Relaxed structures: I4/mcm CoSn2(110) on Fm-3m Cu(100)

4 cells of CoSn2(110) on 15 of Cu(100), with [1-11] along [03-5]; the film is strained by +0.3% and −1.1% in the plane and +0.4% along its normal. The learned potential PET-MAD placed the film on the substrate, for up to three pairs of terminations. DFT then relaxed up to 6 Å on each side of the interface, with the rest of the substrate held and the rest of the film rigid, and the same atoms of each slab alone.

The interface (24 Co, 105 Cu and 48 Sn atoms), relaxed in r2SCAN+rVV10:
177
Lattice="2.5239 10.0957 0 -10.0957 -2.5239 0 0 0 38.4" pbc="T T F"
Cu -7.572 -0.001 7.167
Cu -5.048 -0.001 7.167
Cu -2.524 -0.001 7.167
Cu -7.572 2.523 7.167
Cu -5.048 2.523 7.167
Cu -2.524 2.523 7.167
Cu 0 2.523 7.167
Cu -7.572 5.047 7.167
Cu -5.048 5.047 7.167
Cu -2.524 5.047 7.167
Cu 0 5.047 7.167
Cu -5.048 7.57 7.167
Cu -2.524 7.57 7.167
Cu 0 7.571 7.167
Cu 2.524 10.094 7.167
Cu -8.834 -1.263 8.885
Cu -6.311 -1.263 8.885
Cu -8.834 1.261 8.885
Cu -6.31 1.261 8.885
Cu -3.787 1.261 8.885
Cu -1.263 1.261 8.885
Cu -6.311 3.784 8.885
Cu -3.787 3.784 8.885
Cu -1.263 3.784 8.885
Cu -6.311 6.308 8.885
Cu -3.787 6.308 8.885
Cu -1.263 6.308 8.885
Cu 1.261 6.308 8.885
Cu -1.263 8.832 8.885
Cu 1.261 8.832 8.885
Cu -7.571 0.001 10.662
Cu -5.047 0.001 10.662
Cu -2.523 0.001 10.662
Cu 0.001 0.001 10.662
Cu -7.571 2.525 10.662
Cu -5.047 2.525 10.662
Cu -2.523 2.525 10.662
Cu 0.001 2.525 10.662
Cu -7.571 5.049 10.662
Cu -5.047 5.049 10.662
Cu -2.523 5.049 10.662
Cu 0.001 5.049 10.662
Cu -5.047 7.573 10.662
Cu -2.523 7.573 10.662
Cu 0.001 7.573 10.662
Cu -8.834 -1.262 12.416
Cu -6.31 -1.262 12.416
Cu -8.834 1.262 12.416
Cu -6.31 1.262 12.416
Cu -3.786 1.262 12.416
Cu -1.262 1.262 12.416
Cu -6.31 3.786 12.416
Cu -3.786 3.786 12.416
Cu -1.262 3.786 12.416
Cu -6.31 6.31 12.416
Cu -3.786 6.31 12.416
Cu -1.262 6.31 12.416
Cu 1.262 6.31 12.416
Cu -1.262 8.834 12.416
Cu 1.262 8.834 12.416
Cu -7.582 -0.027 14.215
Cu -5.083 -0.036 14.179
Cu -2.513 -0.011 14.183
Cu -0.015 0.014 14.226
Cu -7.556 2.51 14.225
Cu -5.058 2.534 14.183
Cu -2.489 2.559 14.178
Cu 0.011 2.55 14.215
Cu -7.572 5.048 14.169
Cu -5.034 5.033 14.225
Cu -2.497 5.059 14.215
Cu 0.021 5.069 14.235
Cu -5.069 7.551 14.235
Cu -2.551 7.561 14.216
Cu -0.014 7.587 14.226
Cu -3.785 1.261 15.805
Cu -8.871 -1.268 16.028
Cu -6.288 1.168 15.999
Cu -8.795 1.266 16.025
Cu -1.284 1.355 15.999
Cu -6.256 3.733 16.042
Cu -3.692 3.764 15.998
Cu -6.408 6.212 15.969
Cu -3.792 6.272 16.027
Cu -1.258 6.347 16.026
Cu 1.361 6.409 15.97
Cu -1.355 8.855 15.999
Cu 1.209 8.887 16.045
Cu -6.371 -1.322 16.073
Cu -1.202 3.845 16.07
Cu -2.752 0.227 17.626
Cu -4.82 2.296 17.623
Cu 0.262 5.307 17.706
Cu -5.316 7.302 17.714
Cu -0.125 0.113 17.827
Cu -7.449 2.419 17.823
Cu 0.041 2.536 17.848
Cu -4.939 4.921 17.825
Cu -2.534 7.529 17.849
Cu -0.109 7.691 17.826
Cu -7.613 -0.007 17.852
Cu -7.569 5.051 17.898
Cu -2.514 5.088 17.851
Cu -5.15 -0.103 17.988
Cu -2.421 2.625 17.988
Sn -5.855 3.329 19.625
Sn -4.286 8.329 19.648
Sn 0.812 9.282 19.623
Sn -0.756 4.288 19.651
Co -6.321 0.712 20.22
Sn -3.783 1.259 20.199
Co -1.245 1.806 20.216
Co -3.236 3.797 20.219
Co -1.806 8.817 20.217
Co -8.278 2.541 20.32
Co -5.066 5.755 20.318
Co 0.023 6.86 20.32
Co -6.86 7.547 20.318
Sn -8.832 -0.003 20.784
Sn -2.522 6.308 20.785
Sn -7.569 5.045 21.044
Sn -5.811 -0.769 22.435
Sn -1.755 3.287 22.435
Sn -0.848 0.427 22.456
Sn -6.719 2.091 22.458
Sn -4.615 4.195 22.457
Sn 0.392 5.435 22.501
Sn -5.435 7.179 22.5
Sn -0.428 8.42 22.457
Sn -8.832 -0.003 23.866
Sn -2.522 6.307 23.866
Sn -3.784 1.259 23.963
Sn -7.57 5.045 23.956
Co -6.308 0.627 24.695
Co -1.26 1.889 24.695
Co -8.2 2.521 24.693
Co -3.152 3.783 24.693
Co -5.046 5.675 24.695
Co 0.002 6.937 24.695
Co -6.938 7.569 24.693
Co -1.89 8.831 24.693
Sn -5.676 3.153 25.441
Sn -0.629 4.415 25.441
Sn -4.415 8.201 25.441
Sn 0.633 9.463 25.441
Sn -4.82 0.221 26.91
Sn -7.79 1.038 26.909
Sn 0.228 1.483 26.91
Sn -2.742 2.299 26.909
Sn -3.558 5.269 26.91
Sn -6.528 6.085 26.909
Sn 1.49 6.531 26.91
Sn -1.48 7.347 26.909
Sn -5.677 3.152 28.424
Sn -0.629 4.414 28.424
Sn -4.415 8.2 28.424
Sn 0.633 9.462 28.424
Co -6.304 0.629 29.059
Co -1.256 1.891 29.059
Co -8.199 2.519 29.061
Co -3.151 3.781 29.061
Co -5.042 5.677 29.059
Co 0.006 6.939 29.059
Co -6.937 7.567 29.061
Co -1.889 8.829 29.061
Sn -8.83 -0.004 29.962
Sn -3.782 1.258 29.962
Sn -7.568 5.044 29.962
Sn -2.52 6.306 29.962
Sn -5.851 -0.811 31.373
Sn -0.803 0.452 31.373
Sn -6.761 2.066 31.381
Sn -1.713 3.328 31.381
Sn -4.589 4.237 31.373
Sn 0.459 5.499 31.373
Sn -5.499 7.114 31.381
Sn -0.451 8.376 31.381

The strained slab of I4/mcm CoSn2(110) alone (24 Co and 48 Sn atoms), relaxed in r2SCAN+rVV10:
72
Lattice="2.5239 10.0957 0 -10.0957 -2.5239 0 0 0 25.6" pbc="T T F"
Sn -5.678 3.15 6.819
Sn -0.628 4.414 6.819
Sn -4.416 8.198 6.819
Sn 0.631 9.46 6.818
Co -6.308 0.626 7.771
Co -1.261 1.888 7.772
Co -8.2 2.519 7.771
Co -3.152 3.781 7.772
Co -5.047 5.673 7.771
Co 0.001 6.936 7.771
Co -6.938 7.567 7.771
Co -1.891 8.829 7.772
Sn -8.832 -0.004 8.111
Sn -3.784 1.257 8.111
Sn -7.571 5.043 8.111
Sn -2.523 6.305 8.111
Sn -5.889 -0.846 9.858
Sn -0.841 0.415 9.858
Sn -6.728 2.1 9.859
Sn -1.68 3.362 9.858
Sn -4.627 4.201 9.858
Sn 0.421 5.464 9.858
Sn -5.466 7.148 9.858
Sn -0.418 8.41 9.858
Sn -8.833 -0.004 11.221
Sn -3.785 1.258 11.221
Sn -7.571 5.044 11.221
Sn -2.523 6.306 11.221
Co -6.309 0.627 12.065
Co -1.261 1.889 12.065
Co -8.201 2.52 12.063
Co -3.153 3.782 12.063
Co -5.047 5.674 12.065
Co 0 6.936 12.065
Co -6.939 7.568 12.063
Co -1.891 8.83 12.063
Sn -5.678 3.152 12.812
Sn -0.63 4.414 12.812
Sn -4.416 8.2 12.812
Sn 0.632 9.462 12.812
Sn -4.822 0.22 14.28
Sn -7.791 1.037 14.28
Sn 0.226 1.482 14.28
Sn -2.743 2.299 14.28
Sn -3.56 5.268 14.28
Sn -6.529 6.085 14.28
Sn 1.488 6.53 14.28
Sn -1.482 7.347 14.28
Sn -5.678 3.152 15.795
Sn -0.63 4.413 15.795
Sn -4.416 8.199 15.795
Sn 0.632 9.461 15.795
Co -6.305 0.629 16.429
Co -1.257 1.891 16.429
Co -8.2 2.519 16.431
Co -3.152 3.78 16.431
Co -5.043 5.677 16.429
Co 0.005 6.939 16.429
Co -6.938 7.566 16.431
Co -1.89 8.828 16.431
Sn -8.832 -0.004 17.333
Sn -3.784 1.258 17.333
Sn -7.57 5.043 17.333
Sn -2.522 6.305 17.333
Sn -5.852 -0.811 18.743
Sn -0.804 0.451 18.743
Sn -4.59 4.237 18.743
Sn 0.458 5.499 18.743
Sn -6.762 2.065 18.752
Sn -1.714 3.327 18.752
Sn -5.5 7.113 18.752
Sn -0.452 8.375 18.752

The interface (24 Co, 105 Cu and 48 Sn atoms), relaxed in r2SCAN+rVV10:
177
Lattice="2.5239 10.0957 0 -10.0957 -2.5239 0 0 0 38.4" pbc="T T F"
Cu -7.572 -0.001 6.525
Cu -5.048 -0.001 6.525
Cu -2.524 -0.001 6.525
Cu -7.572 2.523 6.525
Cu -5.048 2.523 6.525
Cu -2.524 2.523 6.525
Cu 0 2.523 6.525
Cu -7.572 5.047 6.525
Cu -5.048 5.047 6.525
Cu -2.524 5.047 6.525
Cu 0 5.047 6.525
Cu -5.048 7.57 6.525
Cu -2.524 7.57 6.525
Cu 0 7.571 6.525
Cu 2.524 10.094 6.525
Cu -8.834 -1.263 8.243
Cu -6.311 -1.263 8.243
Cu -8.834 1.261 8.243
Cu -6.31 1.261 8.243
Cu -3.787 1.261 8.243
Cu -1.263 1.261 8.243
Cu -6.311 3.784 8.243
Cu -3.787 3.784 8.243
Cu -1.263 3.784 8.243
Cu -6.311 6.308 8.243
Cu -3.787 6.308 8.243
Cu -1.263 6.308 8.243
Cu 1.261 6.308 8.243
Cu -1.263 8.832 8.243
Cu 1.261 8.832 8.243
Cu -7.571 0.001 10.021
Cu -5.047 0.001 10.021
Cu -2.523 0.001 10.021
Cu 0.001 0.001 10.021
Cu -7.571 2.525 10.021
Cu -5.047 2.525 10.021
Cu -2.523 2.525 10.021
Cu 0.001 2.525 10.021
Cu -7.571 5.049 10.021
Cu -5.047 5.049 10.021
Cu -2.523 5.049 10.021
Cu 0.001 5.049 10.021
Cu -5.047 7.573 10.021
Cu -2.523 7.573 10.021
Cu 0.001 7.573 10.021
Cu -8.834 -1.262 11.775
Cu -6.31 -1.262 11.775
Cu -8.834 1.262 11.775
Cu -6.31 1.262 11.775
Cu -3.786 1.262 11.775
Cu -1.262 1.262 11.775
Cu -6.31 3.786 11.775
Cu -3.786 3.786 11.775
Cu -1.262 3.786 11.775
Cu -6.31 6.31 11.775
Cu -3.786 6.31 11.775
Cu -1.262 6.31 11.775
Cu 1.262 6.31 11.775
Cu -1.262 8.834 11.775
Cu 1.262 8.834 11.775
Cu -7.55 0.006 13.559
Cu -5.047 -0.01 13.564
Cu -2.54 -0.016 13.564
Cu -7.558 2.537 13.56
Cu -5.042 2.523 13.559
Cu -2.541 2.514 13.561
Cu 0.001 2.525 13.554
Cu -5.047 5.048 13.562
Cu -7.573 5.054 13.559
Cu -2.532 5.055 13.562
Cu 0.006 5.07 13.559
Cu -5.041 7.564 13.562
Cu -2.528 7.568 13.567
Cu -0.01 7.573 13.564
Cu 2.514 10.078 13.561
Cu -8.826 -1.262 15.294
Cu -1.29 1.234 15.304
Cu -8.801 1.295 15.302
Cu -6.295 3.8 15.346
Cu -1.262 3.793 15.294
Cu -6.296 -1.272 15.366
Cu -3.815 1.219 15.375
Cu -6.268 1.283 15.36
Cu -3.799 3.782 15.354
Cu -6.314 6.296 15.354
Cu -3.792 6.304 15.385
Cu -1.272 6.324 15.365
Cu 1.283 6.351 15.36
Cu -1.283 8.813 15.377
Cu 1.219 8.804 15.375
Cu -0.056 0.015 17.014
Cu -7.571 0.056 17.024
Cu -2.509 2.469 17.014
Cu 0.056 5.049 17.024
Cu 0.022 2.546 17.055
Cu -7.491 2.604 17.143
Cu -2.527 5.025 17.138
Cu -5.071 7.569 17.138
Cu -2.628 -0.104 17.221
Cu -5.08 -0.03 17.226
Cu -5.013 2.522 17.198
Cu -5.053 5.043 17.191
Cu -7.573 5.083 17.198
Cu -0.03 7.539 17.226
Cu -2.54 7.555 17.217
Sn -1.207 1.318 19.007
Sn -8.798 1.299 19.05
Sn -6.828 -1.126 19.2
Sn -3.306 3.587 19.208
Sn -1.127 5.793 19.2
Sn -6.51 6.791 19.208
Sn -6.552 3.545 19.447
Sn -3.357 -0.832 19.789
Co -0.783 -0.142 21.047
Co -2.667 1.742 21.047
Co -7.667 0.479 21.134
Co 0.478 4.954 21.134
Co -5.564 -1.296 21.232
Co -4.647 3.677 21.207
Co -6.421 5.45 21.208
Co -1.298 7.057 21.232
Sn -5.203 1.224 21.374
Sn -3.859 6.238 21.385
Sn 1.222 7.418 21.375
Sn -0.103 2.422 21.593
Sn -3.034 3.284 23.145
Sn -6.813 7.063 23.146
Sn -7.236 -0.987 23.174
Sn -2.202 0.324 23.175
Sn -8.087 2.01 23.171
Sn -0.989 5.385 23.174
Sn -6.027 4.07 23.295
Sn -1.719 8.378 23.34
Sn -5.144 1.169 24.684
Sn -0.097 2.431 24.684
Sn -3.882 6.217 24.684
Sn 1.165 7.479 24.684
Co -5.774 -1.357 25.433
Co -0.726 -0.095 25.433
Co -7.668 0.535 25.435
Co -2.62 1.797 25.435
Co -4.512 3.691 25.433
Co 0.536 4.953 25.433
Co -6.406 5.583 25.435
Co -1.358 6.845 25.435
Sn -8.299 -1.987 26.181
Sn -3.251 -0.725 26.181
Sn -7.037 3.061 26.181
Sn -1.989 4.323 26.181
Sn -6.171 0.139 27.641
Sn -9.161 0.933 27.619
Sn -1.124 1.401 27.641
Sn -4.113 2.195 27.619
Sn -4.909 5.187 27.641
Sn -7.899 5.981 27.619
Sn 0.138 6.449 27.641
Sn -2.851 7.243 27.619
Sn -8.327 -2.018 29.409
Sn -3.279 -0.756 29.409
Sn -7.065 3.03 29.409
Sn -2.017 4.292 29.409
Co -5.793 -1.356 29.68
Co -0.745 -0.094 29.68
Co -7.664 0.514 29.684
Co -2.616 1.776 29.684
Co -4.531 3.692 29.68
Co 0.517 4.954 29.68
Co -6.402 5.562 29.684
Co -1.354 6.824 29.684
Sn -4.69 1.618 31.125
Sn 0.358 2.88 31.125
Sn -3.428 6.666 31.125
Sn 1.62 7.928 31.125
Sn -6.649 -0.345 31.967
Sn -1.601 0.917 31.967
Sn -5.387 4.703 31.967
Sn -0.339 5.965 31.967

The strained slab of I4/mcm CoSn2(110) alone (24 Co and 48 Sn atoms), relaxed in r2SCAN+rVV10:
72
Lattice="2.5239 10.0957 0 -10.0957 -2.5239 0 0 0 26.88" pbc="T T F"
Sn -1.588 0.929 6.759
Sn -6.74 -0.737 6.936
Sn -8.334 1.768 7.047
Sn -0.756 5.867 6.95
Sn -6.321 3.785 7.567
Sn -2.478 3.704 7.705
Sn -6.372 7.65 7.731
Sn -3.315 -0.786 8.253
Co -5.652 -1.274 9.194
Co -0.846 -0.172 9.199
Co -7.745 0.428 9.157
Co -2.705 1.677 9.199
Co -4.481 3.724 9.213
Co 0.431 4.885 9.161
Co -6.373 5.625 9.214
Co -1.279 6.975 9.196
Sn -3.832 6.26 9.323
Sn -5.306 1.308 9.425
Sn 1.305 7.324 9.425
Sn -0.173 2.367 9.504
Sn -7.254 -0.988 11.229
Sn -8.096 2.002 11.208
Sn -0.993 5.372 11.228
Sn -2.238 0.29 11.31
Sn -3.025 3.261 11.26
Sn -6.008 4.095 11.266
Sn -6.84 7.077 11.263
Sn -1.775 8.327 11.338
Sn -5.162 1.156 12.742
Sn -0.114 2.418 12.742
Sn -3.899 6.204 12.742
Sn 1.148 7.466 12.742
Co -5.791 -1.369 13.491
Co -0.743 -0.107 13.491
Co -7.685 0.523 13.493
Co -2.637 1.785 13.493
Co -4.529 3.679 13.491
Co 0.519 4.941 13.491
Co -6.423 5.571 13.493
Co -1.375 6.832 13.493
Sn -8.316 -2 14.239
Sn -3.268 -0.738 14.239
Sn -7.054 3.048 14.239
Sn -2.006 4.31 14.239
Sn -6.188 0.127 15.699
Sn -9.178 0.921 15.677
Sn -1.141 1.389 15.699
Sn -4.13 2.182 15.677
Sn -4.926 5.175 15.699
Sn -7.916 5.968 15.677
Sn 0.121 6.436 15.699
Sn -2.868 7.23 15.677
Sn -8.344 -2.03 17.467
Sn -3.296 -0.768 17.467
Sn -7.082 3.018 17.467
Sn -2.034 4.28 17.467
Co -5.81 -1.369 17.739
Co -0.762 -0.107 17.739
Co -7.681 0.501 17.742
Co -2.633 1.763 17.742
Co -4.548 3.679 17.739
Co 0.5 4.941 17.739
Co -6.419 5.549 17.742
Co -1.371 6.811 17.742
Sn -4.707 1.606 19.183
Sn 0.341 2.868 19.183
Sn -3.445 6.654 19.183
Sn 1.603 7.915 19.183
Sn -6.666 -0.357 20.025
Sn -1.618 0.905 20.025
Sn -5.404 4.691 20.025
Sn -0.356 5.953 20.025

The interface (24 Co, 105 Cu and 48 Sn atoms), relaxed in r2SCAN+rVV10:
177
Lattice="2.5239 10.0957 0 -10.0957 -2.5239 0 0 0 38.4" pbc="T T F"
Cu -7.572 -0.001 6.959
Cu -5.048 -0.001 6.959
Cu -2.524 -0.001 6.959
Cu -7.572 2.523 6.959
Cu -5.048 2.523 6.959
Cu -2.524 2.523 6.959
Cu 0 2.523 6.959
Cu -7.572 5.047 6.959
Cu -5.048 5.047 6.959
Cu -2.524 5.047 6.959
Cu 0 5.047 6.959
Cu -5.048 7.57 6.959
Cu -2.524 7.57 6.959
Cu 0 7.571 6.959
Cu 2.524 10.094 6.959
Cu -8.834 -1.263 8.677
Cu -6.311 -1.263 8.677
Cu -8.834 1.261 8.677
Cu -6.31 1.261 8.677
Cu -3.787 1.261 8.677
Cu -1.263 1.261 8.677
Cu -6.311 3.784 8.677
Cu -3.787 3.784 8.677
Cu -1.263 3.784 8.677
Cu -6.311 6.308 8.677
Cu -3.787 6.308 8.677
Cu -1.263 6.308 8.677
Cu 1.261 6.308 8.677
Cu -1.263 8.832 8.677
Cu 1.261 8.832 8.677
Cu -7.571 0.001 10.454
Cu -5.047 0.001 10.454
Cu -2.523 0.001 10.454
Cu 0.001 0.001 10.454
Cu -7.571 2.525 10.454
Cu -5.047 2.525 10.454
Cu -2.523 2.525 10.454
Cu 0.001 2.525 10.454
Cu -7.571 5.049 10.454
Cu -5.047 5.049 10.454
Cu -2.523 5.049 10.454
Cu 0.001 5.049 10.454
Cu -5.047 7.573 10.454
Cu -2.523 7.573 10.454
Cu 0.001 7.573 10.454
Cu -8.834 -1.262 12.208
Cu -6.31 -1.262 12.208
Cu -8.834 1.262 12.208
Cu -6.31 1.262 12.208
Cu -3.786 1.262 12.208
Cu -1.262 1.262 12.208
Cu -6.31 3.786 12.208
Cu -3.786 3.786 12.208
Cu -1.262 3.786 12.208
Cu -6.31 6.31 12.208
Cu -3.786 6.31 12.208
Cu -1.262 6.31 12.208
Cu 1.262 6.31 12.208
Cu -1.262 8.834 12.208
Cu 1.262 8.834 12.208
Cu -7.584 -0.014 13.99
Cu -5.036 0.014 13.99
Cu -2.507 0.017 14.007
Cu -7.593 2.503 13.994
Cu -5.061 2.523 13.994
Cu -2.534 2.534 14.002
Cu -0.018 2.506 14.007
Cu -7.573 5.035 13.994
Cu -5.048 5.048 13.969
Cu -0.014 5.036 13.99
Cu -2.523 5.061 13.995
Cu -7.562 7.562 14.002
Cu -5.035 7.573 13.994
Cu -2.503 7.593 13.994
Cu 0.014 7.584 13.99
Cu -6.33 3.766 15.738
Cu -3.766 6.33 15.739
Cu -8.816 -1.309 15.797
Cu -6.278 -1.224 15.785
Cu -8.894 1.202 15.778
Cu -6.342 1.224 15.784
Cu -3.804 1.309 15.797
Cu -1.263 1.262 15.818
Cu -3.832 3.832 15.792
Cu -1.31 3.804 15.797
Cu -6.264 6.264 15.792
Cu -1.224 6.342 15.785
Cu 1.224 6.278 15.784
Cu 1.309 8.816 15.797
Cu -1.203 8.893 15.778
Cu -7.7 2.396 17.488
Cu -5.196 2.588 17.53
Cu -7.508 4.9 17.53
Cu -2.587 5.195 17.53
Cu -4.901 7.51 17.53
Cu -2.396 7.7 17.491
Cu -7.576 -0.1 17.642
Cu -5.046 0.101 17.642
Cu -2.462 0.062 17.567
Cu -0.064 2.461 17.566
Cu -2.606 2.604 17.598
Cu -0.101 5.045 17.642
Cu -7.492 7.491 17.597
Cu 0.101 7.575 17.642
Cu -5.047 5.049 17.695
Sn -8.541 -1.916 19.748
Sn -9.043 1.055 19.699
Sn -4.086 1.915 19.748
Sn -6.883 3.216 19.733
Sn -1.919 4.081 19.749
Sn -3.221 6.877 19.732
Sn 1.912 8.537 19.748
Sn -1.06 9.038 19.698
Sn -6.314 -0.001 21.067
Sn -5.052 5.047 21.144
Sn -0.004 6.309 21.067
Sn -1.266 1.261 21.212
Co -8.848 -0.6 21.968
Co -3.78 0.598 21.968
Co -5.65 2.518 21.953
Co -0.604 3.775 21.969
Co -7.582 4.449 21.953
Co -2.523 5.645 21.953
Co -4.454 7.576 21.953
Co 0.595 8.843 21.967
Sn -8.181 1.918 22.656
Sn -3.167 3.161 22.685
Sn -6.938 6.932 22.685
Sn -1.924 8.175 22.655
Sn -7.362 -1.039 24.171
Sn -2.317 0.21 24.195
Sn -5.266 1.037 24.171
Sn -0.216 2.311 24.195
Sn -6.099 4 24.181
Sn -1.042 5.261 24.171
Sn -4.005 6.094 24.181
Sn 1.033 7.357 24.171
Sn -8.208 1.893 25.665
Sn -3.16 3.155 25.665
Sn -6.946 6.941 25.665
Sn -1.898 8.203 25.665
Co -8.838 -0.632 26.414
Co -3.79 0.629 26.414
Co -5.684 2.521 26.416
Co -0.636 3.783 26.416
Co -7.576 4.415 26.414
Co -2.528 5.677 26.414
Co -4.422 7.569 26.416
Co 0.626 8.831 26.416
Sn -6.314 -0.001 27.228
Sn -1.266 1.262 27.228
Sn -5.052 5.047 27.228
Sn -0.004 6.309 27.228
Sn -9.25 0.847 28.598
Sn -4.202 2.109 28.598
Sn -7.159 2.937 28.599
Sn -2.111 4.199 28.599
Sn -7.988 5.895 28.598
Sn -2.94 7.157 28.598
Sn -5.897 7.985 28.599
Sn -0.849 9.246 28.599
Sn -6.314 -0.003 30.333
Sn -1.266 1.258 30.333
Sn -5.052 5.044 30.333
Sn -0.004 6.306 30.333
Co -8.836 -0.634 30.662
Co -3.788 0.628 30.662
Co -5.68 2.519 30.663
Co -0.632 3.781 30.663
Co -7.574 4.414 30.662
Co -2.526 5.676 30.662
Co -4.418 7.567 30.663
Co 0.63 8.829 30.663
Sn -8.208 1.891 31.628
Sn -3.16 3.153 31.628
Sn -6.946 6.939 31.628
Sn -1.898 8.201 31.628

The strained slab of I4/mcm CoSn2(110) alone (24 Co and 48 Sn atoms), relaxed in r2SCAN+rVV10:
72
Lattice="2.5239 10.0957 0 -10.0957 -2.5239 0 0 0 25.6" pbc="T T F"
Sn -8.397 -2.081 6.791
Sn -3.349 -0.819 6.791
Sn -4.236 2.08 6.791
Sn -7.135 2.967 6.791
Sn 0.812 3.342 6.791
Sn -2.087 4.228 6.791
Sn -2.974 7.128 6.791
Sn 2.074 8.39 6.791
Sn -6.316 -0.001 8.228
Sn -1.268 1.261 8.229
Sn -5.054 5.047 8.228
Sn -0.007 6.309 8.228
Co -8.84 -0.631 9.131
Co -3.792 0.63 9.131
Co -5.685 2.523 9.131
Co -0.638 3.785 9.131
Co -7.579 4.416 9.131
Co -2.53 5.678 9.131
Co -4.423 7.571 9.131
Co 0.625 8.833 9.131
Sn -8.209 1.892 9.713
Sn -3.162 3.154 9.713
Sn -6.947 6.94 9.713
Sn -1.899 8.202 9.713
Sn -7.359 -1.043 11.302
Sn -2.311 0.219 11.302
Sn -5.274 1.042 11.302
Sn -0.226 2.304 11.302
Sn -6.097 4.005 11.302
Sn -1.049 5.267 11.302
Sn -4.012 6.09 11.302
Sn 1.036 7.352 11.302
Sn -8.21 1.894 12.784
Sn -3.162 3.156 12.784
Sn -6.948 6.941 12.784
Sn -1.9 8.203 12.784
Co -8.84 -0.632 13.532
Co -3.792 0.63 13.532
Co -5.686 2.522 13.534
Co -0.638 3.784 13.534
Co -7.578 4.416 13.532
Co -2.53 5.678 13.532
Co -4.424 7.57 13.534
Co 0.624 8.832 13.534
Sn -6.316 0 14.347
Sn -1.268 1.262 14.347
Sn -5.054 5.048 14.347
Sn -0.007 6.31 14.347
Sn -4.204 2.11 15.717
Sn -7.161 2.937 15.718
Sn 0.844 3.372 15.717
Sn -2.114 4.199 15.718
Sn -2.942 7.158 15.717
Sn -5.899 7.985 15.718
Sn 2.106 8.42 15.717
Sn -0.852 9.247 15.718
Sn -6.316 -0.003 17.451
Sn -1.268 1.259 17.451
Sn -5.054 5.045 17.451
Sn -0.006 6.307 17.451
Co -8.838 -0.633 17.78
Co -3.79 0.629 17.78
Co -5.682 2.52 17.781
Co -0.634 3.782 17.781
Co -7.576 4.415 17.78
Co -2.528 5.677 17.78
Co -4.42 7.568 17.781
Co 0.628 8.83 17.781
Sn -8.21 1.892 18.747
Sn -3.162 3.154 18.747
Sn -6.948 6.94 18.747
Sn -1.9 8.202 18.747
